Relaxed structures: R-3m MgB9N(10-11) on P63/mmc MoSe2(0001)

2 cells of MgB9N(10-11) on 8 of MoSe2(0001), with [1-210] along [1-100]; the film is strained by +4.7% and −3.2% in the plane and +0.0% along its normal. The learned potential PET-MAD placed the film on the substrate, for up to three pairs of terminations. DFT then relaxed up to 6 Å on each side of the interface, with the rest of the substrate held and the rest of the film rigid, and the same atoms of each slab alone.

The interface (144 B, 16 Mg, 32 Mo, 16 N and 64 Se atoms), relaxed in r2SCAN+rVV10:
272
Lattice="0 5.733 0 -13.2399 0 0 0 0 56" pbc="T T F"
Se -11.58 0.955 6.842
Se -8.27 0.955 6.842
Se -4.96 0.955 6.842
Se -1.65 0.955 6.842
Se -13.235 3.822 6.842
Se -9.925 3.822 6.842
Se -6.615 3.822 6.842
Se -3.305 3.822 6.842
Mo -13.237 1.91 8.497
Mo -9.927 1.91 8.497
Mo -6.617 1.91 8.497
Mo -3.307 1.91 8.497
Mo -11.582 4.777 8.497
Mo -8.272 4.777 8.497
Mo -4.962 4.777 8.497
Mo -1.652 4.777 8.497
Se -11.582 0.954 10.146
Se -8.272 0.954 10.146
Se -4.962 0.954 10.146
Se -1.653 0.954 10.146
Se -13.237 3.821 10.146
Se -9.928 3.821 10.146
Se -6.617 3.821 10.146
Se -3.307 3.821 10.146
Se -9.93 1.911 13.431
Se -6.62 1.911 13.431
Se -3.31 1.911 13.431
Se 0 1.911 13.431
Se -11.585 4.777 13.431
Se -8.275 4.777 13.431
Se -4.965 4.777 13.431
Se -1.655 4.777 13.431
Mo -11.585 0.956 15.09
Mo -8.275 0.956 15.09
Mo -4.965 0.956 15.09
Mo -1.655 0.956 15.09
Mo -9.93 3.822 15.09
Mo -6.62 3.822 15.09
Mo -3.31 3.822 15.09
Mo 0 3.822 15.09
Se -9.93 1.911 16.749
Se -6.62 1.911 16.749
Se -3.31 1.911 16.749
Se 0 1.911 16.749
Se -11.585 4.777 16.749
Se -8.275 4.777 16.749
Se -4.965 4.777 16.749
Se -1.655 4.777 16.749
Se -11.585 0.956 19.994
Se -8.275 0.956 19.994
Se -4.965 0.956 19.994
Se -1.655 0.956 19.994
Se -9.93 3.822 19.994
Se -6.62 3.822 19.994
Se -3.31 3.822 19.994
Se 0 3.822 19.994
Mo -9.93 1.911 21.653
Mo -6.62 1.911 21.653
Mo -3.31 1.911 21.653
Mo 0 1.911 21.653
Mo -11.585 4.777 21.653
Mo -8.275 4.777 21.653
Mo -4.965 4.777 21.653
Mo -1.655 4.777 21.653
Se -11.585 0.956 23.312
Se -8.275 0.956 23.312
Se -4.965 0.956 23.312
Se -1.655 0.956 23.312
Se -9.93 3.822 23.312
Se -6.62 3.822 23.312
Se -3.31 3.822 23.312
Se 0 3.822 23.312
Se -6.668 1.911 26.43
Se -4.968 4.774 26.445
Se -3.281 1.927 26.506
Se -8.353 4.772 26.526
Se -10.012 1.93 26.601
Se -1.62 4.803 26.585
Se -0.013 1.938 26.68
Se -11.622 4.807 26.673
Mo -8.263 0.959 28.149
Mo -5.003 0.975 28.08
Mo -6.639 3.817 28.097
Mo -3.333 3.852 28.16
Mo -11.615 0.976 28.334
Mo -1.712 0.964 28.259
Mo -9.929 3.837 28.279
Mo -0.049 3.849 28.328
Se -5.023 4.809 29.722
Se -9.848 1.893 29.837
Se -6.609 1.928 29.756
Se -3.436 1.943 29.814
Se -8.153 4.806 29.903
Se -1.751 4.798 29.918
Se -0.171 1.938 30.048
Se -11.582 4.783 29.954
B -0.955 2.037 32.211
B -7.707 4.909 32.173
B -3.376 0.037 32.478
B -10.033 1.191 32.516
B -10.043 2.924 32.541
B -3.373 4.054 32.487
B -4.688 4.91 32.487
B -11.329 2.06 32.568
N -6.7 2.053 32.629
N -0.074 4.915 32.625
Mg -4.697 2.046 32.844
Mg -11.332 4.915 32.87
B -8.893 0.131 32.994
B -2.233 1.098 32.964
B -2.23 2.994 32.963
B -8.895 3.974 33.005
B -0.542 0.471 33.126
B -7.185 0.76 33.088
B -7.191 3.343 33.093
B -0.537 3.624 33.123
B -6.228 4.913 33.088
B -12.822 2.044 33.208
B -2.614 2.053 34.497
B -9.243 4.925 34.522
B -6.537 0.083 34.638
B -1.609 0.536 34.594
B -8.227 0.699 34.59
B -8.23 3.409 34.594
B -1.603 3.561 34.595
B -6.547 4.014 34.642
B -13.172 1.142 34.692
B -13.163 2.951 34.69
Mg -10.746 2.045 34.913
Mg -4.116 4.904 34.861
N -8.675 2.052 35.214
N -2.06 4.915 35.213
B -4.047 2.06 35.346
B -10.671 4.928 35.359
B -12.169 0.062 35.503
B -5.524 1.167 35.473
B -5.545 2.93 35.483
B -12.147 4.034 35.493
B -1.195 2.052 35.563
B -7.809 4.92 35.553
B -8.737 2.048 36.737
B -2.117 4.915 36.737
B -11.05 0.091 36.81
B -4.396 1.182 36.814
B -4.43 2.958 36.81
B -11.016 4.049 36.814
B -5.88 2.021 36.939
B -12.5 4.888 36.939
N -1.233 2.056 37.092
N -7.853 4.922 37.092
B -3.377 0.108 37.639
B -10.016 1.158 37.642
Mg -12.461 2.079 37.605
B -9.997 2.974 37.639
B -3.396 4.025 37.642
Mg -5.841 4.945 37.605
B -8.329 0.536 37.715
B -1.696 0.704 37.715
B -1.709 3.403 37.715
B -8.315 3.571 37.715
B -7.296 2.033 37.777
B -0.676 4.9 37.777
B -10.326 2.071 39.135
B -3.706 4.937 39.135
B -9.307 0.534 39.197
B -2.672 0.699 39.196
B -2.687 3.4 39.197
B -9.292 3.565 39.196
B -0.984 0.076 39.27
B -7.624 1.126 39.272
Mg -5.157 2.023 39.311
B -7.604 2.942 39.27
B -1.004 3.993 39.272
Mg -11.777 4.89 39.311
N -3.146 2.047 39.819
N -9.766 4.914 39.819
B -11.742 2.079 39.971
B -5.123 4.946 39.971
B -6.604 0.049 40.096
B -13.187 1.137 40.102
B -13.224 2.916 40.096
B -6.567 4.004 40.102
B -8.884 2.057 40.174
B -2.264 4.923 40.174
B -3.178 2.049 41.35
B -9.798 4.915 41.35
B -5.491 0.091 41.422
B -12.076 1.182 41.426
B -12.111 2.958 41.422
B -5.457 4.049 41.426
B -0.321 2.021 41.551
B -6.941 4.888 41.551
N -8.914 2.056 41.705
N -2.294 4.922 41.705
Mg -6.902 2.079 42.217
Mg -0.282 4.945 42.217
B -11.058 0.108 42.252
B -2.77 0.536 42.327
B -9.376 0.704 42.327
B -4.457 1.158 42.254
B -4.438 2.974 42.252
B -9.39 3.403 42.327
B -2.756 3.571 42.327
B -11.077 4.025 42.254
B -1.736 2.033 42.39
B -8.356 4.9 42.39
B -4.767 2.071 43.748
B -11.387 4.937 43.748
B -3.747 0.534 43.809
B -10.353 0.699 43.809
B -10.367 3.4 43.809
B -3.733 3.565 43.809
B -8.665 0.076 43.882
B -2.065 1.126 43.885
Mg -12.838 2.023 43.923
B -2.045 2.942 43.882
B -8.685 3.993 43.885
Mg -6.218 4.89 43.923
N -10.827 2.047 44.431
N -4.207 4.914 44.431
B -6.183 2.079 44.583
B -12.803 4.946 44.583
B -1.045 0.049 44.708
B -7.628 1.137 44.715
B -7.665 2.916 44.708
B -1.008 4.004 44.715
B -3.325 2.057 44.787
B -9.944 4.923 44.787
B -13.16 0.076 46.02
B -6.518 1.166 46.015
B -10.858 2.05 45.965
B -6.54 2.942 46.02
B -13.138 4.032 46.015
B -4.238 4.917 45.965
B -7.987 2.038 46.166
B -1.367 4.905 46.166
N -3.384 2.053 46.298
N -10.004 4.919 46.298
Mg -1.33 2.063 46.716
Mg -7.95 4.929 46.716
B -5.52 0.089 46.829
B -12.15 1.154 46.83
B -12.14 2.955 46.829
B -5.53 4.021 46.83
B -10.451 0.534 46.917
B -3.826 0.703 46.915
B -3.832 3.401 46.917
B -10.446 3.569 46.915
B -9.408 2.048 46.993
B -2.788 4.914 46.993
B -11.474 0.472 48.425
B -4.848 0.764 48.427
B -12.467 2.056 48.363
B -4.854 3.339 48.425
B -11.468 3.631 48.427
B -5.847 4.922 48.363
B -3.131 0.11 48.511
B -9.756 1.129 48.516
B -9.751 2.977 48.511
B -3.136 3.995 48.516
Mg -7.342 2.046 48.685
Mg -0.722 4.913 48.685
N -5.352 2.051 48.867
N -11.972 4.917 48.867
B -2.054 1.24 49.097
B -0.717 2.057 49.063
B -2.059 2.863 49.097
B -8.674 4.106 49.097
B -7.337 4.924 49.063
B -8.679 5.729 49.097
B -11.017 2.055 49.173
B -4.397 4.922 49.173

The strained slab of R-3m MgB9N(10-11) alone (144 B, 16 Mg and 16 N atoms), relaxed in r2SCAN+rVV10:
176
Lattice="0 5.733 0 -13.2399 0 0 0 0 30.24" pbc="T T F"
B -3.416 0.039 6.787
B -10.031 1.207 6.785
B -11.34 2.05 6.792
B -1.052 2.055 6.766
B -10.036 2.905 6.787
B -3.412 4.073 6.785
B -7.672 4.921 6.766
B -4.72 4.917 6.792
N -6.702 2.056 6.966
N -0.082 4.922 6.966
Mg -4.713 2.059 7.069
Mg -11.333 4.926 7.069
B -8.901 0.172 7.336
B -2.288 1.078 7.336
B -2.281 3.039 7.336
B -8.908 3.944 7.337
B -0.559 0.455 7.479
B -7.173 0.788 7.482
B -12.825 2.054 7.5
B -7.179 3.321 7.48
B -0.554 3.655 7.482
B -6.205 4.92 7.5
B -2.636 2.061 8.866
B -9.256 4.928 8.866
B -6.546 0.095 9.026
B -1.624 0.537 8.956
B -8.237 0.711 8.956
B -13.176 1.144 9.026
B -13.166 2.961 9.026
B -8.245 3.404 8.957
B -1.617 3.577 8.957
B -6.557 4.011 9.026
Mg -10.752 2.04 9.163
Mg -4.132 4.906 9.163
N -8.696 2.056 9.574
N -2.076 4.923 9.574
B -4.065 2.066 9.704
B -10.685 4.932 9.704
B -12.173 0.067 9.85
B -5.53 1.171 9.842
B -5.553 2.934 9.85
B -12.15 4.037 9.842
B -1.201 2.058 9.911
B -7.821 4.925 9.911
B -8.747 2.054 11.095
B -2.127 4.921 11.095
B -11.06 0.097 11.168
B -4.406 1.188 11.171
B -4.44 2.963 11.168
B -11.026 4.054 11.171
B -5.89 2.027 11.297
B -12.51 4.893 11.297
N -1.243 2.061 11.45
N -7.863 4.928 11.45
B -3.387 0.114 11.997
B -10.026 1.164 11.999
Mg -12.471 2.084 11.962
B -10.007 2.98 11.997
B -3.406 4.03 11.999
Mg -5.851 4.951 11.962
B -8.339 0.542 12.072
B -1.706 0.71 12.072
B -7.306 2.039 12.135
B -1.719 3.408 12.072
B -8.325 3.576 12.072
B -0.686 4.905 12.135
B -10.336 2.076 13.493
B -3.716 4.943 13.493
B -0.994 0.082 13.627
B -9.317 0.539 13.554
B -2.682 0.704 13.554
B -7.634 1.132 13.63
B -7.614 2.948 13.627
B -2.697 3.406 13.554
B -9.302 3.571 13.554
B -1.014 3.998 13.63
Mg -5.167 2.029 13.668
Mg -11.787 4.896 13.668
N -3.156 2.053 14.176
N -9.776 4.92 14.176
B -11.752 2.085 14.328
B -5.133 4.951 14.328
B -6.614 0.055 14.453
B -13.197 1.143 14.46
B -8.894 2.062 14.532
B -13.234 2.921 14.453
B -6.577 4.009 14.46
B -2.274 4.929 14.532
B -3.188 2.054 15.707
B -9.808 4.921 15.707
B -5.501 0.097 15.78
B -12.086 1.188 15.784
B -12.121 2.963 15.78
B -5.466 4.054 15.784
B -0.331 2.027 15.909
B -6.95 4.893 15.909
N -8.924 2.061 16.062
N -2.304 4.928 16.062
B -11.068 0.114 16.609
B -4.467 1.164 16.612
Mg -6.912 2.084 16.575
B -4.448 2.98 16.609
B -11.087 4.03 16.612
Mg -0.292 4.951 16.575
B -2.78 0.542 16.685
B -9.386 0.71 16.685
B -1.746 2.039 16.747
B -9.4 3.408 16.685
B -2.766 3.576 16.685
B -8.366 4.905 16.747
B -4.777 2.076 18.105
B -11.397 4.943 18.105
B -8.675 0.082 18.24
B -3.757 0.539 18.167
B -10.363 0.704 18.166
B -2.075 1.132 18.243
B -2.055 2.948 18.24
B -10.377 3.406 18.167
B -3.743 3.571 18.166
B -8.695 3.998 18.243
Mg -12.848 2.029 18.281
Mg -6.228 4.896 18.281
N -10.837 2.053 18.789
N -4.217 4.92 18.789
B -6.193 2.085 18.941
B -12.813 4.951 18.941
B -1.055 0.055 19.066
B -7.638 1.143 19.072
B -3.335 2.062 19.144
B -7.675 2.921 19.066
B -1.018 4.009 19.072
B -9.954 4.929 19.144
B -10.868 2.056 20.322
B -4.248 4.923 20.322
B -13.17 0.081 20.378
B -6.528 1.171 20.372
B -6.55 2.948 20.378
B -13.148 4.038 20.372
B -7.997 2.044 20.524
B -1.377 4.911 20.524
N -3.394 2.058 20.656
N -10.014 4.925 20.656
Mg -1.34 2.068 21.074
Mg -7.96 4.935 21.074
B -5.53 0.095 21.186
B -12.16 1.16 21.187
B -12.15 2.961 21.186
B -5.54 4.026 21.187
B -10.461 0.539 21.275
B -3.836 0.708 21.273
B -3.842 3.406 21.275
B -10.456 3.575 21.273
B -9.418 2.053 21.351
B -2.798 4.92 21.351
B -12.477 2.062 22.721
B -5.857 4.928 22.721
B -11.484 0.478 22.782
B -4.858 0.77 22.785
B -4.864 3.344 22.782
B -11.478 3.636 22.785
B -3.141 0.116 22.869
B -9.766 1.134 22.873
B -9.761 2.982 22.869
B -3.146 4.001 22.873
Mg -7.352 2.052 23.043
Mg -0.732 4.919 23.043
N -5.362 2.056 23.225
N -11.982 4.923 23.225
B -0.727 2.063 23.42
B -7.347 4.929 23.42
B -8.689 0.002 23.455
B -2.064 1.245 23.455
B -11.027 2.061 23.531
B -2.069 2.868 23.455
B -8.684 4.112 23.455
B -4.407 4.928 23.531

The interface (144 B, 16 Mg, 32 Mo, 16 N and 64 Se atoms), relaxed in r2SCAN+rVV10:
272
Lattice="0 5.733 0 -13.2399 0 0 0 0 56" pbc="T T F"
Se -11.58 0.955 6.75
Se -8.27 0.955 6.75
Se -4.96 0.955 6.75
Se -1.65 0.955 6.75
Se -13.235 3.822 6.75
Se -9.925 3.822 6.75
Se -6.615 3.822 6.75
Se -3.305 3.822 6.75
Mo -13.237 1.91 8.405
Mo -9.927 1.91 8.405
Mo -6.617 1.91 8.405
Mo -3.307 1.91 8.405
Mo -11.582 4.777 8.405
Mo -8.272 4.777 8.405
Mo -4.962 4.777 8.405
Mo -1.652 4.777 8.405
Se -11.582 0.954 10.054
Se -8.272 0.954 10.054
Se -4.962 0.954 10.054
Se -1.653 0.954 10.054
Se -13.237 3.821 10.054
Se -9.928 3.821 10.054
Se -6.617 3.821 10.054
Se -3.307 3.821 10.054
Se -9.93 1.911 13.339
Se -6.62 1.911 13.339
Se -3.31 1.911 13.339
Se 0 1.911 13.339
Se -11.585 4.777 13.339
Se -8.275 4.777 13.339
Se -4.965 4.777 13.339
Se -1.655 4.777 13.339
Mo -11.585 0.956 14.998
Mo -8.275 0.956 14.998
Mo -4.965 0.956 14.998
Mo -1.655 0.956 14.998
Mo -9.93 3.822 14.998
Mo -6.62 3.822 14.998
Mo -3.31 3.822 14.998
Mo 0 3.822 14.998
Se -9.93 1.911 16.657
Se -6.62 1.911 16.657
Se -3.31 1.911 16.657
Se 0 1.911 16.657
Se -11.585 4.777 16.657
Se -8.275 4.777 16.657
Se -4.965 4.777 16.657
Se -1.655 4.777 16.657
Se -11.585 0.956 19.901
Se -8.275 0.956 19.901
Se -4.965 0.956 19.901
Se -1.655 0.956 19.901
Se -9.93 3.822 19.901
Se -6.62 3.822 19.901
Se -3.31 3.822 19.901
Se 0 3.822 19.901
Mo -9.93 1.911 21.561
Mo -6.62 1.911 21.561
Mo -3.31 1.911 21.561
Mo 0 1.911 21.561
Mo -11.585 4.777 21.561
Mo -8.275 4.777 21.561
Mo -4.965 4.777 21.561
Mo -1.655 4.777 21.561
Se -11.585 0.956 23.22
Se -8.275 0.956 23.22
Se -4.965 0.956 23.22
Se -1.655 0.956 23.22
Se -9.93 3.822 23.22
Se -6.62 3.822 23.22
Se -3.31 3.822 23.22
Se 0 3.822 23.22
Se -6.54 1.954 26.423
Se -3.203 1.965 26.379
Se -4.869 4.841 26.386
Se -1.514 4.827 26.393
Se -13.092 1.964 26.463
Se -9.834 1.977 26.503
Se -11.451 4.832 26.512
Se -8.209 4.822 26.486
Mo -1.559 0.999 28.044
Mo -3.196 3.893 28.022
Mo -8.166 1.011 28.121
Mo -4.851 1.016 28.059
Mo -13.143 3.882 28.114
Mo -6.488 3.872 28.062
Mo -11.465 1.006 28.164
Mo -9.833 3.859 28.204
Se -6.474 1.974 29.734
Se -3.194 2.003 29.668
Se -4.823 4.837 29.715
Se -1.583 4.843 29.72
Se -9.809 1.937 29.834
Se -13.195 1.952 29.758
Se -8.095 4.819 29.779
Se -11.523 4.821 29.852
B -5.663 1.485 32.525
Mg -0.485 1.826 32.464
B -11.234 2.791 32.501
B -12.316 4.017 32.456
Mg -7.292 4.288 32.547
B -9.604 5.097 32.544
B -11.031 0.16 32.647
B -3.011 0.615 32.623
B -3.043 2.316 32.587
B -4.716 2.928 32.635
B -9.646 3.43 32.566
B -4.653 5.723 32.621
N -11.697 1.385 33.046
N -5.181 4.337 33.017
B -7.182 1.432 33.105
B -0.534 4.331 33.095
B -2.057 3.504 33.228
B -8.646 0.551 33.294
B -8.642 2.3 33.283
B -1.987 5.217 33.265
B -4.252 1.446 33.537
B -10.922 4.306 33.465
B -7.488 0.552 34.616
B -11.835 1.415 34.583
B -7.499 2.33 34.604
B -0.868 3.416 34.572
B -5.231 4.317 34.576
B -0.858 5.184 34.6
B -2.361 4.31 34.735
B -8.976 1.425 34.764
N -4.322 1.447 35.02
N -10.969 4.297 34.991
Mg -8.913 4.314 35.322
Mg -2.241 1.383 35.369
B -13.108 2.342 35.448
B -13.108 0.52 35.471
B -6.497 3.401 35.465
B -6.485 5.223 35.468
B -4.795 0.081 35.58
B -10.398 1.428 35.625
B -4.809 2.802 35.577
B -11.424 2.945 35.567
B -3.777 4.301 35.608
B -11.429 5.65 35.578
B -5.809 0.09 37.031
B -0.223 1.462 36.97
B -5.823 2.792 37.032
B -12.429 2.957 37.031
B -6.843 4.329 36.97
B -12.443 5.659 37.032
B -10.761 0.518 37.107
Mg -8.294 1.415 37.146
B -10.74 2.334 37.105
B -4.141 3.384 37.107
Mg -1.674 4.282 37.146
B -4.12 5.201 37.105
N -6.283 1.439 37.654
N -12.903 4.306 37.654
B -1.639 1.471 37.805
B -8.259 4.337 37.805
B -3.084 0.529 37.937
B -3.121 2.307 37.931
B -9.704 3.395 37.937
B -9.741 5.174 37.931
B -12.02 1.448 38.009
B -5.4 4.315 38.009
B -6.315 1.44 39.185
B -12.935 4.307 39.185
B -1.973 0.574 39.261
B -2.007 2.349 39.257
B -8.593 3.44 39.261
B -8.627 5.216 39.257
B -3.457 1.413 39.386
B -10.077 4.279 39.386
N -12.05 1.447 39.54
N -5.43 4.314 39.54
B -7.593 0.55 40.089
Mg -10.039 1.47 40.052
B -7.574 2.366 40.086
B -0.974 3.417 40.089
Mg -3.419 4.337 40.052
B -0.954 5.232 40.086
B -12.513 0.096 40.162
B -4.873 1.425 40.224
B -12.526 2.794 40.162
B -5.893 2.962 40.162
B -11.493 4.291 40.224
B -5.906 5.661 40.162
B -0.25 0.09 41.644
B -7.903 1.462 41.582
B -0.264 2.792 41.644
B -6.869 2.957 41.644
B -1.283 4.329 41.582
B -6.884 5.659 41.644
B -5.202 0.518 41.72
B -5.181 2.334 41.717
B -11.821 3.384 41.72
B -11.801 5.201 41.717
Mg -2.735 1.415 41.758
Mg -9.354 4.282 41.758
N -0.724 1.439 42.266
N -7.344 4.306 42.266
B -9.32 1.471 42.418
B -2.7 4.337 42.418
B -10.765 0.529 42.55
B -10.801 2.307 42.543
B -4.145 3.395 42.55
B -4.181 5.174 42.543
B -6.461 1.448 42.621
B -13.081 4.315 42.621
B -0.755 1.44 43.797
B -7.375 4.307 43.797
B -9.654 0.574 43.874
B -9.688 2.349 43.87
B -3.034 3.44 43.874
B -3.068 5.216 43.87
B -11.138 1.413 43.999
B -4.518 4.279 43.999
N -6.491 1.447 44.152
N -13.111 4.314 44.152
B -2.034 0.55 44.702
Mg -4.479 1.47 44.665
B -2.015 2.366 44.699
B -8.654 3.417 44.702
Mg -11.099 4.337 44.665
B -8.635 5.232 44.699
B -6.954 0.096 44.775
B -12.554 1.425 44.837
B -6.967 2.794 44.775
B -0.334 2.962 44.775
B -5.934 4.291 44.837
B -0.347 5.661 44.775
B -7.948 0.104 46.218
B -2.373 1.457 46.186
B -7.959 2.794 46.218
B -1.328 2.97 46.218
B -8.992 4.323 46.186
B -1.339 5.66 46.218
B -12.89 0.537 46.346
B -12.877 2.346 46.342
B -6.27 3.404 46.346
B -6.257 5.213 46.342
Mg -10.447 1.438 46.41
Mg -3.827 4.305 46.41
N -8.426 1.447 46.769
N -1.806 4.314 46.769
B -3.794 1.453 47.037
B -10.414 4.32 47.037
B -5.25 0.56 47.181
B -0.938 1.45 47.23
B -5.262 2.323 47.18
B -11.87 3.427 47.181
B -7.558 4.317 47.23
B -11.882 5.19 47.18
B -8.516 1.448 48.278
B -1.896 4.314 48.278
B -4.133 0.594 48.531
B -4.139 2.312 48.529
B -10.753 3.461 48.531
B -10.759 5.179 48.529
B -5.594 1.445 48.688
B -12.214 4.311 48.688
N -1.027 1.452 48.775
N -7.647 4.319 48.775
Mg -12.127 1.459 49.054
Mg -5.507 4.325 49.054
B -1.492 0.037 49.222
B -9.782 0.618 49.165
B -9.774 2.291 49.172
B -8.112 2.904 49.222
B -1.498 2.855 49.206
B -3.162 3.484 49.165
B -3.154 5.157 49.172
B -8.118 5.722 49.206
B -7.109 1.454 49.283
B -0.489 4.321 49.283

The strained slab of R-3m MgB9N(10-11) alone (144 B, 16 Mg and 16 N atoms), relaxed in r2SCAN+rVV10:
176
Lattice="0 5.733 0 -13.2399 0 0 0 0 30.24" pbc="T T F"
B -5.555 1.487 6.728
B -12.175 4.354 6.728
B -4.602 0.026 6.842
B -11.218 0.074 6.84
B -2.939 0.642 6.814
B -2.934 2.319 6.814
B -11.222 2.893 6.843
B -4.598 2.94 6.841
B -9.559 3.508 6.814
B -9.554 5.186 6.814
Mg -0.592 1.47 6.915
Mg -7.212 4.337 6.915
N -11.706 1.483 7.217
N -5.086 4.35 7.217
B -7.088 1.486 7.3
B -0.468 4.352 7.3
B -8.56 0.618 7.467
B -8.568 2.341 7.469
B -1.94 3.484 7.467
B -1.948 5.207 7.469
B -4.154 1.483 7.756
B -10.774 4.35 7.756
B -7.41 0.588 8.797
B -11.759 1.482 8.784
B -7.421 2.384 8.799
B -0.79 3.455 8.797
B -5.139 4.348 8.784
B -0.801 5.25 8.799
B -8.893 1.476 8.962
B -2.273 4.342 8.962
N -4.249 1.482 9.246
N -10.869 4.348 9.246
Mg -2.203 1.485 9.641
Mg -8.823 4.352 9.641
B -13.038 0.578 9.674
B -13.027 2.398 9.671
B -6.418 3.444 9.674
B -6.407 5.265 9.671
B -4.721 0.124 9.797
B -10.318 1.474 9.829
B -4.735 2.838 9.796
B -11.341 2.99 9.797
B -3.698 4.34 9.829
B -11.355 5.704 9.796
B -5.736 0.134 11.248
B -0.15 1.507 11.186
B -5.75 2.836 11.248
B -12.356 3.001 11.248
B -6.77 4.373 11.186
B -12.37 5.703 11.248
B -10.688 0.562 11.324
B -10.668 2.378 11.321
B -4.068 3.429 11.324
B -4.048 5.245 11.321
Mg -8.221 1.459 11.362
Mg -1.601 4.326 11.362
N -6.21 1.483 11.87
N -12.83 4.35 11.87
B -1.566 1.515 12.022
B -8.186 4.381 12.022
B -3.048 2.351 12.147
B -9.668 5.218 12.147
B -3.011 0.573 12.153
B -11.947 1.492 12.225
B -9.631 3.439 12.153
B -5.328 4.359 12.225
B -6.242 1.484 13.401
B -12.862 4.351 13.401
B -1.9 0.618 13.478
B -1.935 2.393 13.474
B -8.52 3.484 13.478
B -8.554 5.26 13.474
B -3.384 1.457 13.603
B -10.004 4.323 13.603
N -11.978 1.491 13.756
N -5.358 4.358 13.756
B -7.521 0.594 14.306
Mg -9.966 1.514 14.269
B -7.502 2.41 14.303
B -0.901 3.461 14.306
Mg -3.346 4.381 14.269
B -0.882 5.277 14.303
B -12.44 0.14 14.379
B -4.8 1.469 14.441
B -12.454 2.838 14.378
B -5.82 3.006 14.379
B -11.42 4.335 14.441
B -5.834 5.705 14.378
B -7.831 1.507 15.799
B -1.211 4.373 15.799
B -0.177 0.134 15.86
B -5.129 0.562 15.936
B -5.109 2.378 15.934
B -0.191 2.836 15.861
B -6.797 3.001 15.86
B -11.749 3.429 15.936
B -11.729 5.245 15.934
B -6.811 5.703 15.861
Mg -2.662 1.459 15.975
Mg -9.282 4.326 15.975
N -0.651 1.483 16.482
N -7.271 4.35 16.482
B -9.247 1.515 16.634
B -2.627 4.381 16.634
B -10.692 0.573 16.766
B -6.388 1.492 16.838
B -10.729 2.351 16.76
B -4.072 3.439 16.766
B -13.008 4.359 16.838
B -4.109 5.218 16.76
B -0.683 1.484 18.013
B -7.303 4.351 18.013
B -9.581 0.618 18.09
B -9.615 2.393 18.086
B -2.961 3.484 18.09
B -2.995 5.26 18.086
B -11.065 1.457 18.215
B -4.445 4.323 18.215
N -6.418 1.491 18.369
N -13.038 4.358 18.369
B -1.962 0.594 18.918
Mg -4.407 1.514 18.881
B -1.942 2.41 18.915
B -8.582 3.461 18.918
Mg -11.027 4.381 18.881
B -8.562 5.277 18.915
B -6.881 0.14 18.991
B -6.895 2.838 18.991
B -0.261 3.006 18.991
B -0.275 5.705 18.991
B -12.481 1.469 19.053
B -5.861 4.335 19.053
B -7.876 0.148 20.435
B -2.3 1.501 20.402
B -7.887 2.838 20.434
B -1.256 3.014 20.435
B -8.92 4.367 20.402
B -1.267 5.704 20.434
B -12.817 0.582 20.563
Mg -10.374 1.483 20.627
B -12.805 2.39 20.558
B -6.197 3.448 20.563
Mg -3.754 4.349 20.627
B -6.184 5.257 20.558
N -8.353 1.491 20.985
N -1.733 4.358 20.985
B -3.722 1.497 21.253
B -10.341 4.364 21.253
B -5.178 0.604 21.398
B -0.865 1.495 21.446
B -5.189 2.367 21.397
B -11.798 3.471 21.398
B -7.485 4.361 21.446
B -11.809 5.234 21.397
B -8.443 1.492 22.494
B -1.823 4.358 22.494
B -4.06 0.638 22.747
B -4.066 2.356 22.745
B -10.681 3.505 22.747
B -10.686 5.223 22.745
B -5.521 1.489 22.904
B -12.141 4.355 22.904
N -0.954 1.496 22.992
N -7.574 4.363 22.992
Mg -12.054 1.503 23.271
Mg -5.434 4.369 23.271
B -8.046 0.033 23.423
B -1.419 0.081 23.438
B -9.709 0.662 23.381
B -9.701 2.335 23.388
B -8.039 2.948 23.438
B -1.426 2.899 23.423
B -3.089 3.528 23.381
B -3.081 5.202 23.388
B -7.037 1.499 23.5
B -0.417 4.365 23.5
